Relaxed structures: RuAl(110) on Mo2C(111) (ζ-Fe2N structure)

The metal film is strained to fit the substrate, and the learned potential PET-MAD placed it. DFT then relaxed the substrate's upper half and the film's two nearest planes, with the rest of the film rigid.

The substrate's slab alone (36 C and 72 Mo atoms), relaxed in r2SCAN+rVV10:
108
Lattice="-10.1912 6.9775 0 -10.868 -6.9775 0 0 0 27.5207" pbc="T T F"
Mo -18.311 0.836 5.5
Mo -11.291 0.836 5.5
Mo -4.271 0.836 5.5
C -13.7 -4.876 6.063
C -15.313 -1.649 6.086
C -8.293 -1.649 6.086
Mo -15.505 0.463 6.064
Mo -8.486 0.463 6.064
Mo -1.466 0.463 6.064
C -16.871 2.102 6.063
C -9.851 2.102 6.063
C -11.465 5.328 6.086
Mo -13.281 -1.49 6.278
Mo -6.261 -1.49 6.278
Mo -9.433 5.487 6.278
Mo -17.339 -1.716 6.609
Mo -10.319 -1.716 6.609
Mo -3.3 -1.716 6.609
C -10.26 -3.76 6.891
Mo -15.2 -3.595 6.91
Mo -8.18 -3.595 6.91
C -13.432 3.217 6.891
C -6.412 3.217 6.891
Mo -11.352 3.382 6.91
C -18.816 -0.235 7.039
C -11.796 -0.235 7.039
C -4.777 -0.235 7.039
Mo -12.305 -3.834 7.264
Mo -15.476 3.144 7.264
Mo -8.456 3.144 7.264
Mo -10.14 -5.774 7.472
Mo -13.312 1.203 7.472
Mo -6.292 1.203 7.472
Mo -17.332 0.91 8.03
Mo -10.313 0.91 8.03
Mo -3.293 0.91 8.03
Mo -15.2 -0.946 8.271
Mo -8.18 -0.946 8.271
Mo -11.351 6.031 8.271
Mo -12.301 -1.238 8.809
Mo -5.282 -1.238 8.809
Mo -8.453 5.739 8.809
Mo -10.09 -3.169 9.06
Mo -13.262 3.809 9.06
Mo -6.242 3.809 9.06
C -10.583 -6.785 9.286
C -12.168 -3.296 9.286
C -5.149 -3.296 9.286
C -13.754 0.193 9.286
C -6.734 0.193 9.286
C -8.32 3.682 9.286
Mo -14.247 -3.429 9.51
Mo -7.227 -3.429 9.51
Mo -10.399 3.549 9.51
Mo -11.98 -5.312 9.885
Mo -15.151 1.665 9.885
Mo -8.131 1.665 9.885
C -15.7 -2.022 10.085
C -8.68 -2.022 10.085
C -17.248 1.529 10.08
C -10.228 1.529 10.08
C -3.208 1.529 10.08
C -11.852 4.955 10.085
Mo -9.148 -5.609 10.325
Mo -12.319 1.368 10.325
Mo -5.3 1.368 10.325
Mo -17.116 -0.535 10.541
Mo -10.096 -0.535 10.541
Mo -3.076 -0.535 10.541
Mo -14.241 -0.851 11.072
Mo -7.221 -0.851 11.072
Mo -10.393 6.127 11.072
Mo -12.102 -2.686 11.32
Mo -5.082 -2.686 11.32
Mo -8.254 4.292 11.32
Mo -16.125 -2.995 11.905
Mo -9.105 -2.995 11.905
Mo -12.277 3.983 11.905
Mo -17.125 2.05 12.104
Mo -10.106 2.05 12.104
Mo -3.086 2.05 12.104
C -17.64 -1.544 12.305
C -10.621 -1.544 12.305
C -3.601 -1.544 12.305
Mo -11.062 -5.164 12.452
C -8.979 -5.006 12.481
Mo -14.233 1.814 12.452
Mo -7.213 1.814 12.452
C -12.15 1.971 12.481
C -5.13 1.971 12.481
Mo -19.119 -0.074 12.75
Mo -12.099 -0.074 12.75
Mo -5.079 -0.074 12.75
Mo -16.155 -0.296 13.077
Mo -9.135 -0.296 13.077
Mo -2.116 -0.296 13.077
C -12.555 -3.866 13.289
Mo -13.936 -2.245 13.29
Mo -6.916 -2.245 13.29
C -14.127 -0.138 13.263
C -7.107 -0.138 13.263
C -15.726 3.112 13.289
C -8.706 3.112 13.289
Mo -10.088 4.732 13.29
C -10.278 6.84 13.263
Mo -11.117 -2.603 13.858
Mo -4.097 -2.603 13.858
Mo -7.269 4.374 13.858

The strained film alone (48 Al and 48 Ru atoms), relaxed in r2SCAN+rVV10:
96
Lattice="-10.1912 6.9775 0 -10.868 -6.9775 0 0 0 27.5207" pbc="T T F"
Al -15.053 -3.034 16.018
Al -9.788 -3.034 16.018
Al -16.695 -0.708 16.018
Al -11.431 -0.708 16.018
Al -6.166 -0.708 16.018
Al -18.337 1.618 16.018
Al -13.073 1.618 16.018
Al -7.808 1.618 16.018
Al -2.543 1.618 16.018
Al -14.715 3.944 16.018
Al -9.45 3.944 16.018
Al -11.092 6.27 16.018
Ru -10.779 -5.36 16.056
Ru -12.421 -3.034 16.056
Ru -7.156 -3.034 16.056
Ru -19.328 -0.708 16.056
Ru -14.063 -0.708 16.056
Ru -8.798 -0.708 16.056
Ru -3.533 -0.708 16.056
Ru -15.705 1.618 16.056
Ru -10.44 1.618 16.056
Ru -5.176 1.618 16.056
Ru -12.083 3.944 16.056
Ru -6.818 3.944 16.056
Ru -14.233 -4.198 18.16
Al -11.601 -4.197 18.175
Ru -8.968 -4.198 18.16
Ru -15.875 -1.872 18.16
Al -13.243 -1.872 18.175
Ru -10.61 -1.872 18.16
Al -7.978 -1.872 18.175
Ru -5.345 -1.872 18.16
Al -20.15 0.454 18.175
Ru -17.517 0.454 18.16
Al -14.885 0.454 18.175
Ru -12.252 0.454 18.16
Al -9.62 0.454 18.175
Ru -6.988 0.454 18.16
Al -4.355 0.454 18.175
Ru -1.723 0.454 18.16
Al -16.527 2.78 18.175
Ru -13.895 2.78 18.16
Al -11.262 2.78 18.175
Ru -8.63 2.78 18.16
Al -5.997 2.78 18.175
Al -12.904 5.106 18.175
Ru -10.272 5.106 18.16
Al -7.639 5.106 18.175
Ru -10.78 -5.361 20.275
Al -15.054 -3.035 20.275
Ru -12.422 -3.035 20.275
Al -9.789 -3.035 20.275
Ru -7.157 -3.035 20.275
Ru -19.329 -0.709 20.275
Al -16.696 -0.709 20.275
Ru -14.064 -0.709 20.275
Al -11.432 -0.709 20.275
Ru -8.799 -0.709 20.275
Al -6.167 -0.709 20.275
Ru -3.534 -0.709 20.275
Al -18.338 1.617 20.275
Ru -15.706 1.617 20.275
Al -13.074 1.617 20.275
Ru -10.441 1.617 20.275
Al -7.809 1.617 20.275
Ru -5.177 1.617 20.275
Al -2.544 1.617 20.275
Al -14.716 3.942 20.275
Ru -12.083 3.943 20.275
Al -9.451 3.942 20.275
Ru -6.819 3.943 20.275
Al -11.093 6.268 20.275
Ru -14.233 -4.198 22.381
Al -11.601 -4.198 22.38
Ru -8.968 -4.198 22.381
Ru -15.875 -1.872 22.381
Al -13.243 -1.872 22.38
Ru -10.611 -1.872 22.381
Al -7.978 -1.872 22.38
Ru -5.346 -1.872 22.381
Al -20.15 0.454 22.38
Ru -17.517 0.454 22.381
Al -14.885 0.454 22.38
Ru -12.253 0.454 22.381
Al -9.62 0.454 22.38
Ru -6.988 0.454 22.381
Al -4.355 0.454 22.38
Ru -1.723 0.454 22.381
Al -16.527 2.78 22.38
Ru -13.895 2.78 22.381
Al -11.262 2.78 22.38
Ru -8.63 2.78 22.381
Al -5.998 2.78 22.38
Al -12.905 5.105 22.38
Ru -10.272 5.105 22.381
Al -7.64 5.105 22.38
